Relaxed structures from a DFT study of randomly placed Cu atoms on Al sites in IrAl (Pm-3m); 2.8 per 100 lattice sites, or 6% of the Al sites

They can include metastable forms, forms that only their symmetry keeps from distorting, and reference structures, such as a clean host or a free molecule. Many lattices were held, and may come from another functional. Learned potentials proposed many of the starting structures, and made any amorphous part.

A periodic cell (100 Al, 6 Cu and 106 Ir atoms), relaxed in PBEsol with the lattice free:
212
Lattice="-0.0011 -11.9488 5.9712 2.9896 -5.9787 -11.9519 14.9289 2.9878 2.984" pbc="T T T"
Al 10.446 -4.493 -10.453
Al 4.494 -7.476 -10.416
Ir 2.999 -11.959 -8.957
Ir 2.981 -8.984 -8.978
Ir 6.002 -8.977 -8.986
Ir 2.977 -5.968 -8.984
Ir 5.988 -5.97 -8.982
Ir 8.955 -6 -8.971
Ir 11.96 -5.994 -8.966
Al 4.495 -13.44 -7.462
Al 4.499 -10.41 -7.457
Al 10.441 -10.449 -7.458
Cu 4.487 -7.476 -7.457
Al 13.435 -7.463 -7.468
Al 10.44 -7.438 -7.455
Al 4.49 -4.528 -7.462
Al 7.504 -4.489 -7.464
Cu 10.449 -4.484 -7.458
Al 13.394 -4.482 -7.464
Al 16.434 -4.488 -7.471
Al 7.469 -10.454 -7.424
Al 7.432 -7.467 -7.424
Ir 2.987 -14.951 -5.985
Ir 5.968 -14.965 -5.982
Ir 2.985 -11.963 -5.978
Ir 5.964 -11.99 -5.99
Ir 8.979 -11.976 -5.994
Ir 11.952 -11.946 -5.977
Ir 2.962 -8.986 -5.954
Ir 5.967 -8.987 -5.987
Ir 8.995 -8.964 -6.008
Ir 11.964 -8.968 -5.974
Ir 14.942 -8.964 -5.979
Ir 2.982 -5.982 -5.975
Ir 8.965 -5.969 -5.971
Ir 11.968 -5.989 -5.952
Ir 14.937 -5.971 -5.978
Ir 5.976 -5.931 -5.976
Ir 3.009 -2.961 -6.001
Ir 5.975 -2.972 -5.98
Ir 8.942 -2.96 -5.958
Ir 11.953 -2.962 -5.957
Ir 14.934 -2.994 -5.989
Al 4.486 -16.447 -4.481
Al 7.465 -16.449 -4.476
Al 4.489 -13.454 -4.484
Al 10.445 -13.455 -4.484
Al 13.423 -13.465 -4.486
Al 7.48 -13.429 -4.484
Al 4.527 -10.455 -4.488
Al 10.405 -10.453 -4.489
Al 13.434 -10.461 -4.487
Al 16.429 -10.46 -4.486
Cu 7.468 -10.432 -4.488
Al 4.525 -7.466 -4.529
Cu 7.469 -7.488 -4.492
Al 10.408 -7.466 -4.487
Al 13.432 -7.459 -4.489
Al 16.433 -7.463 -4.483
Cu 1.498 -4.484 -4.494
Al 4.448 -4.484 -4.491
Al 7.462 -4.521 -4.493
Al 10.443 -4.479 -4.522
Al 13.436 -4.473 -4.481
Al 16.469 -4.482 -4.481
Al 10.437 -1.485 -4.483
Al 13.428 -1.5 -4.49
Al 16.432 -1.504 -4.445
Ir 5.965 -14.951 -2.992
Ir 14.942 -14.951 -3
Ir 2.986 -14.941 -3
Ir 8.941 -14.941 -3.002
Ir 11.954 -14.931 -2.998
Ir 2.979 -11.951 -2.999
Ir 5.959 -11.98 -2.987
Ir 8.976 -11.966 -2.985
Ir 14.934 -11.962 -3.001
Ir 11.95 -11.943 -2.995
Ir 2.969 -8.969 -2.994
Ir 5.944 -8.955 -2.976
Ir 8.99 -8.956 -2.971
Ir 11.961 -8.961 -2.997
Ir 14.933 -8.967 -2.998
Ir 2.997 -5.997 -2.977
Ir 5.964 -5.951 -2.978
Ir 11.944 -5.973 -2.982
Ir 14.922 -5.981 -2.992
Ir 8.974 -5.95 -2.971
Ir 3.008 -2.971 -2.985
Ir 5.985 -2.987 -2.997
Ir 8.952 -2.986 -2.982
Ir 11.926 -2.984 -2.977
Ir 14.903 -3.008 -3.012
Al 7.462 -10.448 -1.552
Al 10.436 -13.475 -1.506
Al 13.43 -13.453 -1.504
Al 16.433 -13.46 -1.495
Al 4.487 -13.444 -1.502
Al 7.468 -13.445 -1.505
Al 1.499 -10.452 -1.505
Al 13.436 -10.46 -1.503
Al 16.427 -10.463 -1.504
Al 4.494 -10.445 -1.517
Al 10.437 -10.447 -1.512
Al 1.499 -7.464 -1.503
Al 4.488 -7.47 -1.519
Al 7.462 -7.468 -1.547
Al 10.436 -7.476 -1.506
Al 13.432 -7.468 -1.503
Al 16.431 -7.463 -1.508
Al 1.505 -4.485 -1.542
Al 4.485 -4.489 -1.508
Al 7.461 -4.483 -1.5
Al 10.437 -4.487 -1.502
Al 13.43 -4.478 -1.498
Al 16.427 -4.442 -1.504
Al 1.501 -1.503 -1.502
Al 4.48 -1.501 -1.507
Al 7.46 -1.456 -1.5
Al 10.438 -1.491 -1.495
Al 13.475 -1.497 -1.503
Ir 14.932 -11.957 -0.022
Ir 2.987 -11.933 -0.012
Ir 5.979 -11.932 -0.013
Ir 8.952 -11.927 -0.013
Ir 11.937 -11.936 -0.013
Ir 2.986 -8.957 -0.005
Ir 5.978 -8.959 -0.002
Ir 8.947 -8.958 0.002
Ir 11.944 -8.961 -0.004
Ir 14.928 -8.965 -0.012
Ir 2.99 -5.977 0.004
Ir 5.973 -5.979 0.005
Ir 8.951 -5.979 0.011
Ir 11.935 -5.978 0.002
Ir 14.922 -5.983 -0.009
Ir 2.989 -2.993 -0.01
Ir 5.974 -2.997 -0.011
Ir 8.949 -2.995 0.001
Ir 11.926 -2.983 0
Ir 14.907 -3.005 0.01
Ir 0.006 -0.011 -0.015
Ir 2.977 -0.012 -0.018
Ir 5.954 -0.024 0.002
Ir 8.965 -0.015 0.008
Ir 11.942 -0.001 -0.01
Ir 14.919 0.012 0.001
Al 1.501 -13.486 1.479
Al 4.489 -13.437 1.484
Al 7.468 -13.445 1.479
Al 1.497 -10.455 1.485
Al 4.486 -10.452 1.485
Al 7.463 -10.452 1.524
Al 10.441 -10.452 1.489
Al 13.44 -10.465 1.488
Al 16.428 -10.461 1.483
Al 1.501 -7.465 1.496
Al 4.487 -7.471 1.496
Al 7.459 -7.468 1.496
Al 10.436 -7.474 1.498
Al 13.435 -7.469 1.487
Al 1.507 -4.476 1.499
Al 4.48 -4.474 1.502
Al 7.457 -4.479 1.498
Al 10.442 -4.477 1.494
Al 13.438 -4.471 1.483
Al 4.49 -1.485 1.498
Al 7.459 -1.489 1.498
Al 10.432 -1.478 1.495
Al 13.439 -1.49 1.487
Al 10.44 1.489 1.495
Al 13.447 1.482 1.481
Ir 5.955 -11.963 2.959
Ir 8.969 -11.959 2.964
Ir 2.976 -11.94 2.971
Ir 11.94 -11.946 2.985
Ir 14.912 -11.935 2.952
Ir 2.978 -8.966 2.986
Ir 11.952 -8.963 2.985
Ir 14.935 -8.953 2.976
Ir 5.952 -8.947 2.971
Ir 8.971 -8.941 2.975
Ir 2.99 -5.981 2.987
Ir 5.971 -5.968 2.988
Ir 8.953 -5.965 2.997
Ir 11.944 -5.97 2.985
Ir 14.929 -5.969 2.98
Ir 5.979 -2.99 2.979
Ir 8.958 -2.991 2.993
Ir 11.946 -2.98 2.987
Ir 14.936 -2.983 2.991
Ir 11.954 0.003 2.988
Ir 14.944 -0.004 2.979
Al 1.499 -10.46 4.477
Al 4.518 -10.464 4.476
Cu 7.458 -10.457 4.473
Al 10.403 -10.457 4.476
Al 13.44 -10.462 4.47
Al 4.483 -7.474 4.488
Al 7.451 -7.505 4.492
Al 10.441 -7.471 4.483
Al 13.437 -7.467 4.475
Al 10.448 -4.476 4.483
Al 13.441 -4.473 4.479
Al 13.448 -1.483 4.487
Ir 5.948 -8.97 5.987
Ir 8.968 -8.953 5.982
Ir 11.951 -8.968 5.963
Ir 14.934 -8.957 5.955
Ir 11.946 -5.977 5.971
Ir 14.93 -5.974 5.969
Al 13.437 -7.479 7.461

A periodic cell (100 Al, 6 Cu and 106 Ir atoms), relaxed in PBEsol with the lattice free:
212
Lattice="-2.9894 11.9546 5.9714 2.9897 -5.9798 11.9479 14.9246 2.9821 0.0019" pbc="T T T"
Al 1.501 1.456 1.491
Al 4.48 1.502 1.488
Al 7.45 1.499 1.479
Al 10.439 1.501 1.487
Al 7.455 4.483 1.461
Al 10.444 4.478 1.51
Al 13.439 4.476 1.502
Ir 3.013 0.005 3
Ir 5.979 -0.015 2.975
Ir 0.006 2.997 2.992
Ir 2.982 2.989 3
Ir 5.968 2.98 3.008
Ir 8.937 2.974 2.999
Ir 11.918 2.993 2.966
Ir 14.933 3.013 2.98
Ir 8.969 5.95 2.985
Ir -0.022 5.969 2.971
Ir 2.993 5.965 2.987
Ir 5.961 5.952 2.996
Ir 11.951 5.98 2.997
Al 1.454 -1.5 4.431
Al 4.477 -1.501 4.474
Al 1.492 1.484 4.475
Al 4.474 1.48 4.472
Al 7.459 1.485 4.476
Al 10.482 1.486 4.476
Cu 13.436 1.484 4.474
Al 13.44 4.421 4.476
Al 1.49 4.523 4.484
Al 4.474 4.48 4.482
Al 7.461 4.512 4.482
Al 10.45 4.469 4.48
Al -1.459 7.477 4.482
Cu 1.479 7.472 4.483
Al 4.48 7.467 4.481
Cu 7.468 7.466 4.483
Al 10.405 7.465 4.48
Al 13.435 7.465 4.481
Al 7.46 10.421 4.481
Al 10.446 10.461 4.484
Ir 11.911 11.936 5.945
Ir 0.021 11.967 5.948
Ir 2.991 -0.017 5.978
Ir 5.974 -0.016 5.964
Ir 8.947 -0.013 5.952
Ir 11.919 -0.026 5.98
Ir 14.949 -0.022 5.997
Ir 0.003 2.98 5.968
Ir 2.983 2.971 5.975
Ir 5.969 2.968 5.977
Ir 8.943 2.967 5.971
Ir 11.92 2.988 5.991
Ir 14.944 2.98 5.998
Ir 8.977 5.95 5.992
Ir -0.023 5.958 5.993
Ir 2.993 5.959 5.991
Ir 5.964 5.955 5.993
Ir 11.954 5.972 5.966
Ir -0.006 8.962 5.97
Ir 2.998 8.967 5.984
Ir 5.967 8.973 5.986
Ir 8.972 8.978 5.987
Ir 11.94 8.954 5.968
Ir 2.985 11.942 5.962
Ir 5.964 11.954 5.961
Ir 8.94 11.967 5.958
Al 13.424 1.476 7.436
Al 1.485 7.473 7.425
Al 7.467 7.467 7.424
Al 4.474 10.445 7.446
Al 1.49 -1.501 7.467
Al 4.483 -1.499 7.471
Al 7.47 -1.497 7.511
Al 10.454 -1.49 7.504
Al 1.486 1.48 7.459
Al 4.482 1.482 7.468
Al 7.47 1.478 7.476
Al 10.441 1.477 7.474
Al 1.492 4.482 7.46
Al 4.478 4.488 7.454
Al 7.464 4.476 7.464
Al 10.448 4.471 7.455
Al 13.431 4.466 7.46
Al -1.5 7.515 7.465
Al 4.479 7.467 7.459
Al 10.449 7.463 7.459
Al 13.436 7.471 7.461
Cu -1.494 10.455 7.46
Al 1.455 10.454 7.455
Al 7.462 10.462 7.462
Al 10.44 10.455 7.458
Al 10.484 13.443 7.5
Ir 8.957 -3.011 8.935
Ir 5.944 0.012 8.945
Ir 8.956 0.023 8.931
Ir 5.954 11.948 8.945
Ir 8.925 11.94 8.928
Ir 2.982 -2.986 8.97
Ir 5.95 -2.999 8.951
Ir 2.974 -0.006 8.963
Ir 11.971 0.012 8.957
Ir 14.935 -0.007 8.981
Ir 2.983 2.985 8.953
Ir 5.97 2.993 8.959
Ir 8.954 2.997 8.963
Ir 11.937 2.987 8.969
Ir 14.918 2.975 8.975
Ir 0.001 5.969 8.966
Ir 2.984 5.976 8.967
Ir 5.975 5.978 8.969
Ir 8.955 5.975 8.967
Ir 11.942 5.968 8.958
Ir 14.923 5.964 8.961
Ir 0.024 8.947 8.98
Ir 11.938 8.941 8.959
Ir 2.993 8.957 8.958
Ir 5.976 8.957 8.958
Ir 8.955 8.951 8.963
Ir 11.933 11.905 8.952
Al 1.489 7.476 10.447
Al 4.477 10.453 10.444
Al 7.464 10.461 10.446
Al 10.447 10.503 10.443
Al 13.428 10.458 10.45
Al 4.488 -4.484 10.465
Al 1.497 -1.496 10.463
Al 4.521 -1.496 10.461
Cu 7.489 -1.494 10.461
Cu 10.421 -1.497 10.456
Al 13.399 -1.498 10.465
Al 16.427 -1.504 10.467
Al 7.467 1.446 10.456
Al 10.445 1.445 10.459
Al 1.49 1.492 10.452
Al 4.48 1.491 10.454
Al 13.429 1.485 10.46
Al 1.493 4.482 10.454
Al 4.479 4.483 10.451
Al 7.463 4.476 10.459
Al 10.445 4.478 10.454
Al 13.426 4.475 10.458
Al 4.481 7.47 10.455
Al 7.463 7.47 10.455
Al 10.445 7.47 10.455
Al 13.432 7.466 10.454
Ir 14.933 -2.989 11.944
Ir 17.9 -2.982 11.925
Ir 2.977 0.004 11.938
Ir 2.986 2.987 11.934
Ir 5.97 2.991 11.935
Ir 8.958 2.997 11.936
Ir 11.932 2.988 11.942
Ir 0.005 5.977 11.948
Ir 2.989 5.979 11.948
Ir 11.935 5.975 11.95
Ir 14.921 5.969 11.947
Ir 2.992 8.965 11.94
Ir 5.972 8.968 11.932
Ir 8.956 8.961 11.936
Ir 11.938 8.955 11.944
Ir 2.985 -2.977 11.953
Ir 5.945 -2.991 11.974
Ir 8.952 -3.01 11.983
Ir 11.963 -3 11.964
Ir 5.942 0.019 11.956
Ir 8.961 0.027 11.971
Ir 11.965 0.01 11.963
Ir 14.938 -0.004 11.958
Ir 14.92 2.983 11.954
Ir 5.973 5.976 11.953
Ir 8.951 5.978 11.955
Ir 0.007 8.966 11.953
Al 7.466 -1.481 13.419
Al 1.494 1.492 13.444
Al 7.475 1.479 13.44
Al 13.424 1.479 13.447
Al 1.502 4.48 13.45
Al 4.485 4.476 13.447
Al 10.44 4.475 13.448
Al 1.502 7.478 13.448
Al 10.436 7.478 13.449
Al 13.43 7.469 13.444
Al 10.445 10.463 13.438
Al 13.429 10.461 13.439
Al 4.484 -1.493 13.451
Al 4.487 1.486 13.476
Al 10.441 1.475 13.477
Al 16.425 1.492 13.453
Al 7.463 4.464 13.458
Al 13.422 4.47 13.451
Al 4.488 7.479 13.455
Al 7.455 7.481 13.456
Ir 2.967 2.999 14.906
Ir 5.983 2.987 14.919
Ir 8.951 2.992 14.923
Ir 11.955 2.999 14.919
Ir 14.923 2.983 14.94
Ir 0.006 5.978 14.922
Ir 2.991 5.975 14.931
Ir 5.969 5.967 14.944
Ir 8.953 5.976 14.941
Ir 11.933 5.984 14.933
Ir 14.918 5.972 14.924
Ir 8.98 8.958 14.921
Ir 11.95 8.969 14.935
Al 4.478 4.437 16.427
Al 7.463 4.471 16.427
Al 4.475 7.509 16.438
Al 7.453 7.517 16.431
Al 10.442 7.474 16.429
Al 13.435 7.47 16.432
Al 1.499 4.48 16.465

A periodic cell (100 Al, 6 Cu and 106 Ir atoms), relaxed in PBEsol with the lattice free:
212
Lattice="0.0001 -5.9725 11.9474 -8.9602 8.9586 5.9734 -11.9513 -8.9618 -2.9884" pbc="T T T"
Al -13.447 -7.47 -1.499
Al -10.456 -7.459 -1.504
Ir -11.955 -8.963 -0.017
Ir -14.941 -5.983 -0.002
Ir -11.961 -5.973 -0.007
Ir -8.984 -5.993 0.016
Ir -8.976 -2.972 0.015
Ir -5.965 -2.97 0.019
Al -13.438 -7.471 1.496
Al -10.456 -7.464 1.494
Al -16.423 -4.486 1.496
Al -13.439 -4.482 1.496
Al -10.453 -4.484 1.49
Al -7.475 -4.481 1.456
Al -4.493 -4.478 1.492
Al -13.441 -1.494 1.491
Al -10.449 -1.505 1.485
Al -7.471 -1.5 1.486
Al -4.493 -1.501 1.483
Al -1.497 -1.494 1.488
Al -4.482 1.488 1.487
Ir -8.954 -8.957 2.982
Ir -11.93 -8.94 2.964
Ir -14.928 -5.973 2.982
Ir -11.951 -5.969 2.984
Ir -8.959 -5.97 2.994
Ir -5.982 -5.963 2.996
Ir -17.918 -3.003 2.982
Ir -14.937 -2.997 2.987
Ir -11.943 -2.986 2.984
Ir -8.964 -2.989 2.995
Ir -5.98 -2.987 3.001
Ir -2.988 -2.981 2.979
Ir -17.939 -0.026 2.999
Ir -14.92 -0.027 3.004
Ir -11.933 -0.005 2.977
Ir -8.959 -0.006 2.981
Ir -5.974 -0.004 2.988
Ir -2.988 -0.008 2.973
Ir -8.951 2.98 2.989
Ir -5.969 2.976 2.989
Al -16.43 1.534 4.437
Cu -13.438 -10.45 4.481
Al -10.482 -10.447 4.504
Al -13.437 -7.509 4.525
Al -10.452 -7.473 4.493
Al -7.468 -7.463 4.527
Al -16.421 -4.487 4.487
Al -13.433 -4.479 4.493
Al -10.457 -4.491 4.506
Al -7.477 -4.476 4.501
Al -4.483 -4.477 4.499
Al -19.41 -1.487 4.469
Al -16.429 -1.488 4.476
Al -13.446 -1.487 4.478
Al -10.458 -1.498 4.525
Al -7.474 -1.495 4.489
Al -4.478 -1.494 4.488
Al -1.489 -1.49 4.523
Al -13.443 1.49 4.481
Al -10.456 1.488 4.484
Al -7.471 1.483 4.489
Al -4.471 1.483 4.49
Al -13.493 4.472 4.468
Al -10.457 4.477 4.477
Al -7.462 4.474 4.482
Ir -11.943 -11.974 5.993
Ir -14.976 -8.963 5.971
Ir -11.919 -8.962 5.98
Ir -8.95 -8.975 5.956
Ir -14.953 -5.952 5.952
Ir -11.942 -5.967 5.965
Ir -8.973 -5.967 5.973
Ir -5.951 -5.953 5.965
Ir -17.929 -2.989 5.967
Ir -14.946 -2.976 5.973
Ir -11.975 -2.989 5.962
Ir -8.948 -2.991 5.971
Ir -5.975 -2.967 5.99
Ir -2.999 -3.001 5.96
Ir -17.926 -0.005 5.972
Ir -14.952 -0.002 5.977
Ir -11.97 0.024 5.956
Ir -8.949 0.022 5.96
Ir -5.973 -0.001 5.982
Ir -2.993 0.019 5.951
Ir -14.926 2.969 5.993
Ir -11.94 3 5.973
Ir -8.961 2.996 5.977
Ir -5.971 2.981 5.975
Ir -11.943 5.969 5.965
Ir -8.956 5.973 5.968
Al -13.444 -10.415 7.424
Al -10.453 -10.453 7.465
Al -16.388 -7.474 7.458
Cu -13.455 -7.475 7.464
Al -10.457 -7.483 7.468
Cu -7.459 -7.468 7.471
Al -4.524 -7.476 7.472
Al -16.431 -4.482 7.466
Al -13.442 -4.517 7.467
Al -7.473 -4.517 7.469
Al -4.48 -4.478 7.472
Al -10.462 -4.449 7.47
Al -1.49 -4.438 7.469
Al -19.416 -1.487 7.472
Al -16.431 -1.49 7.466
Al -13.413 -1.488 7.468
Cu -10.465 -1.484 7.47
Al -7.509 -1.49 7.472
Al -4.435 -1.486 7.474
Al -16.435 1.5 7.467
Al -13.453 1.502 7.464
Al -10.465 1.455 7.469
Al -7.474 1.492 7.47
Al -4.473 1.491 7.473
Al -10.458 4.482 7.467
Al -7.465 4.482 7.469
Ir -8.988 -8.956 8.947
Ir -17.933 -5.98 8.942
Ir -20.89 -3.001 8.944
Ir -17.917 -2.987 8.949
Ir -14.945 -2.978 8.942
Ir -8.963 5.983 8.948
Ir -11.976 -11.956 8.961
Ir -8.998 -11.957 8.951
Ir -14.96 -8.985 8.981
Ir -11.961 -8.984 8.981
Ir -5.935 -8.959 8.955
Ir -14.962 -5.956 8.962
Ir -11.943 -5.972 8.967
Ir -8.973 -5.964 8.968
Ir -2.977 -5.988 8.954
Ir -5.959 -5.948 8.976
Ir -11.976 -2.992 8.972
Ir -8.949 -2.99 8.972
Ir -5.979 -2.967 8.953
Ir -2.999 -3.009 8.977
Ir -14.947 0.007 8.952
Ir -11.976 0.024 8.978
Ir -8.955 0.024 8.979
Ir -5.987 0.003 8.958
Ir -11.949 3 8.96
Ir -8.971 3 8.958
Ir -5.987 2.987 8.959
Al -13.444 -10.453 10.446
Cu -7.472 -10.458 10.443
Al -10.414 -10.447 10.429
Al -16.425 -7.466 10.449
Al -13.45 -7.462 10.415
Al -10.457 -7.476 10.441
Al -7.471 -7.509 10.404
Al -4.49 -7.473 10.444
Al -13.439 -4.478 10.444
Al -10.459 -4.493 10.431
Al -7.479 -4.48 10.436
Al -4.484 -4.478 10.436
Al -1.493 -4.476 10.449
Al -10.463 -1.496 10.411
Al -7.475 -1.493 10.45
Al -4.478 -1.492 10.448
Al -7.474 1.49 10.449
Al -19.411 -4.474 10.457
Al -16.421 -4.489 10.481
Al -16.43 -1.495 10.46
Al -13.455 -1.495 10.463
Al -13.444 1.488 10.457
Al -10.46 1.491 10.454
Al -10.455 4.486 10.462
Al -7.475 4.488 10.46
Ir -11.959 -8.965 11.949
Ir -17.937 -5.997 11.924
Ir -14.912 -5.997 11.933
Ir -8.954 -5.97 11.945
Ir -5.981 -5.965 11.945
Ir -2.993 -5.979 11.938
Ir -0.01 -5.975 11.937
Ir -17.92 -2.981 11.919
Ir -14.919 -2.983 11.924
Ir -5.978 -2.985 11.945
Ir -2.994 -2.998 11.949
Ir -14.918 -0.015 11.93
Ir -5.983 0.001 11.944
Ir -14.94 -8.971 11.958
Ir -11.942 -5.977 11.951
Ir -11.934 -2.992 11.954
Ir -8.961 -2.986 11.951
Ir -11.935 -0.007 11.959
Ir -8.961 -0.005 11.957
Ir -11.936 2.974 11.956
Ir -8.963 2.978 11.95
Al -16.425 -7.426 13.439
Al -19.377 -4.468 13.434
Cu -16.429 -4.487 13.439
Al -13.481 -4.481 13.442
Al -10.455 -4.488 13.434
Al -7.469 -4.484 13.437
Al -13.447 -1.502 13.441
Al -10.451 -1.499 13.438
Al -7.462 -1.496 13.44
Al -4.475 -1.492 13.435
Al -10.453 1.491 13.445
Al -7.459 1.497 13.445
Al -16.427 -1.501 13.481
Ir -14.895 -3.002 14.93
Ir -11.925 -2.993 14.935
Ir -11.927 -0.009 14.935
Ir -8.949 -0.007 14.937
Ir -5.966 -0.014 14.938
Ir -8.964 2.977 14.933
Al -10.453 1.49 16.424
Al -7.458 1.499 16.427
